Relaxed surfaces of CuCd2GaS4 (I-42m)

Miller indices refer to the conventional cell with roughly a = 5.6 Å, c = 11.2 Å. A slab's termination, or an adsorbate's site, needn't be the most stable one. Unless it was free, the lattice is the bulk crystal's, which may come from another functional.

A (110) slab (6 Cd, 3 Cu, 3 Ga and 12 S atoms), relaxed in r2SCAN with the first 8 atoms held:
24
Lattice="6.8798 0 0 -2.3913 6.4509 0 0 0 24.2229" pbc="T T F"
Cu 0 0 11.119
S 2.144 0.925 11.119
Ga 2.244 3.225 11.119
S 4.367 4.119 11.119
Cd 3.44 0 13.084
S 5.869 0.704 13.103
Cd -1.196 3.225 13.084
S 1.233 3.929 13.065
S 2.103 0.893 7.015
S 4.382 4.169 7.015
Cu 2.553 3.011 7.693
Ga -2.126 6.266 7.662
Cd 3.378 0.055 9.035
Cd 5.611 3.264 9.035
S 5.809 0.745 9.21
S 1.172 3.972 9.232
S 2.129 0.922 15.063
S 4.364 4.134 15.063
Ga -2.373 6.438 15.055
Cu 2.09 3.333 15.172
Cd -0.816 3.132 16.571
Cd 1.268 6.127 16.571
S 5.906 0.678 16.965
S 1.373 3.832 17.283

A (101) slab (12 Cd, 6 Cu, 6 Ga and 24 S atoms), relaxed in r2SCAN:
48
Lattice="5.557 0 0 0 12.5876 0 0 0 29.3386" pbc="T T F"
S 4.666 4.419 7.637
S 1.583 10.839 7.766
Cu 5.528 12.156 8.222
Cd 2.973 3.135 8.676
Cd 0.246 9.009 8.8
S 1.348 6.828 8.911
S 3.886 0.657 9.041
Ga 5.525 5.121 9.554
Ga 2.675 11.395 9.695
S 4.047 9.675 10.417
S 1.335 3.413 10.453
Cd 5.527 1.339 10.894
Cd 2.717 7.532 10.889
S 4.166 5.551 11.403
S 1.314 11.864 11.488
Cu 2.764 3.853 12.223
Cu 5.498 10.113 12.198
S 4.165 2.121 12.896
S 1.374 8.401 12.87
Cd 2.747 0.095 13.418
Cd 5.52 6.356 13.373
S 1.35 4.339 14.018
S 4.107 10.626 13.987
Ga 5.523 2.626 14.684
Ga 2.744 8.896 14.655
S 4.128 7.182 15.321
S 1.329 0.896 15.351
Cd 5.525 11.427 15.921
Cd 2.742 5.165 15.966
S 1.386 9.401 16.443
S 4.152 3.121 16.469
Cu 2.72 1.409 17.141
Cu 5.543 7.669 17.116
S 1.388 5.971 17.935
S 4.092 12.245 17.851
Cd 5.496 3.99 18.449
Cd 2.749 10.183 18.445
S 1.269 1.846 18.922
S 4.114 8.108 18.886
Ga 5.454 0.127 19.644
Ga 2.746 6.4 19.785
S 1.107 10.864 20.298
S 4.126 4.694 20.428
Cd 3.024 2.513 20.538
Cd 0.194 8.387 20.662
Cu 2.75 11.954 21.117
S 4.362 0.682 21.573
S 1.888 7.102 21.702

A (102) slab (12 Cd, 6 Cu, 6 Ga and 24 S atoms), relaxed in r2SCAN:
48
Lattice="5.557 0 0 0 15.8458 0 0 0 24.5542" pbc="T T F"
S 4.037 7.835 6.983
S 4.245 12.088 7.213
S 3.985 15.731 7.2
S 4.372 4.129 7.342
Cd 3.069 9.932 7.688
Cd 3.061 2.144 7.83
Cu 3.159 5.982 7.837
Ga 3.085 13.812 7.88
Cd 5.405 7.915 9.047
Cd 5.535 0.07 9.231
S 1.363 5.886 9.215
Cu 5.395 11.872 9.213
S 1.308 13.753 9.23
Ga 5.507 4.087 9.29
S 1.276 10.055 9.439
S 1.28 2.182 9.523
S 4.009 11.853 11.106
S 4.129 3.944 11.154
Cu 2.74 2.066 11.345
Cd 2.766 6.082 11.316
S 4.142 8.199 11.327
Ga 2.67 9.956 11.277
S 4.139 0.195 11.382
Cd 2.672 13.992 11.415
Cd 5.451 11.981 13.139
S 1.364 1.928 13.227
Cd 5.544 4.045 13.238
Cu 5.519 8.061 13.209
S 1.36 9.932 13.172
Ga 5.449 0.171 13.277
S 1.351 6.183 13.401
S 1.23 14.12 13.448
S 4.058 7.945 15.031
S 4.055 0.072 15.115
S 4.141 4.241 15.339
Ga 2.728 6.04 15.264
Cd 2.757 10.057 15.323
S 4.087 12.22 15.324
Cu 2.616 14.101 15.341
Cd 2.626 2.212 15.507
Cu 0.381 4.145 16.717
Cd 0.283 7.983 16.724
Ga 0.307 12.16 16.674
Cd 0.291 0.195 16.867
S 1.594 5.998 17.212
S 1.467 13.885 17.341
S 1.206 10.242 17.354
S 1.259 2.292 17.571

A (211) slab (10 Cd, 5 Cu, 5 Ga and 20 S atoms), relaxed in r2SCAN with the first 15 atoms held:
40
Lattice="6.8798 0 0 0.147 10.4437 0 0 0 27.1224" pbc="T T F"
Cd 5.831 5.238 11.437
S 6.78 0.653 11.696
Cu 4.636 1.51 12.044
S 6.016 7.581 12.368
Cd 3.587 8.226 12.651
S 4.514 3.671 12.922
Ga 2.391 4.498 13.258
S 3.624 0.112 13.618
Cd 1.196 0.771 13.865
S 2.291 6.63 14.123
Cu 0.147 7.487 14.471
S 1.38 3.115 14.795
Cd 5.831 3.759 15.078
S 6.905 9.648 15.349
Ga 4.636 0.032 15.685
S 6.659 2.442 7.884
Cu 6.394 0.357 8.23
S 6.16 8.764 8.715
Ga 4.833 3.144 8.939
S 4.606 5.304 9.135
Cd 3.984 9.663 9.414
S 3.523 1.632 9.956
Cd 1.059 2.254 10.12
Cu 2.748 5.939 10.145
S 2.312 8.137 10.408
Ga 0.159 8.941 10.842
S 1.357 4.532 11.186
S 5.998 6.087 16.051
Cd 3.607 6.912 16.3
S 4.562 2.178 16.573
Cu 2.306 2.845 16.907
S 3.752 9.187 17.188
S 2.143 5.157 17.542
Cd 1.275 9.714 17.706
Ga 0.126 6.211 18.185
Cd 6.339 2.48 18.33
S 1.626 1.555 18.617
Cd 3.856 4.964 19.127
S 0.259 8.078 19.243
S 6.103 4.625 19.694
